BaInCuTe2Se (Cmc21)

BaInCuTe2Se was built from BaScCuTe3 (Cmcm; itself a constructed crystal) by replacing 33.3% of the Te by Se in an ordered pattern, then replacing Sc by In.

How was it computed?
We optimised the atoms and lattice with plane-wave r2SCAN in VASP, keeping the symmetry. We then ran the hybrid HSE06 (VASP) on the result. For comparison we relaxed it with PBEsol (GPAW) and the machine-learned potential PET-OMat-S.

Computing times, on virtual CPUs of a shared Intel Xeon server
Method | k-points | One run
r2SCAN (VASP) | 6×6×3 | not given
r2SCAN (GPAW) | 6×6×3 | 20 min on 8 CPUs
PBEsol (GPAW) | 6×6×3 | 2.3 min on 6 CPUs
HSE06 (VASP) | 4×4×1 | not given
PET-OMat-S | n/a | under 1 s on 1 CPU
One run is the wall time to compute the 12-atom cell from scratch, at fixed geometry with those k-points, plus any analysis of its bands, orbitals and charges, which differs between methods.

Spin-orbit coupling is left out of the properties listed below, though the crystal holds Te.

What does the calculation predict?
Band gap (eV): r2SCAN gives 0.00, HSE06 gives 0.29, PBEsol gives 0.00
Formation energy (eV/atom): r2SCAN gives −0.918, PBEsol gives −0.736, PET-OMat-S gives −0.741
Volume per atom (Å³): r2SCAN gives 29.17, PBEsol gives 27.75, PET-OMat-S gives 29.73
Bulk modulus (GPa): PET-OMat-S gives 31

It has no band gap in r2SCAN.

What is known of its stability?
At 0 K, PET-OMat-S finds no imaginary vibration in a supercell of 48 atoms.

Where are the atoms?
The crystal is orthorhombic, Cmc21 (No. 36), with a = 4.326 Å, b = 14.118 Å, c = 11.463 Å. Its sites are In 4a (0, 0.0059, 0.0004); Cu 4a (0, 0.4596, 0.2520); Te 4a (0, 0.0681, 0.2430), 4a (0, 0.3650, 0.0503); Se 4a (0, 0.3733, 0.4371); Ba 4a (0, 0.2378, 0.7672). In has 2 Se at 2.85 and 4 Te at 2.92 to 3.13 Å.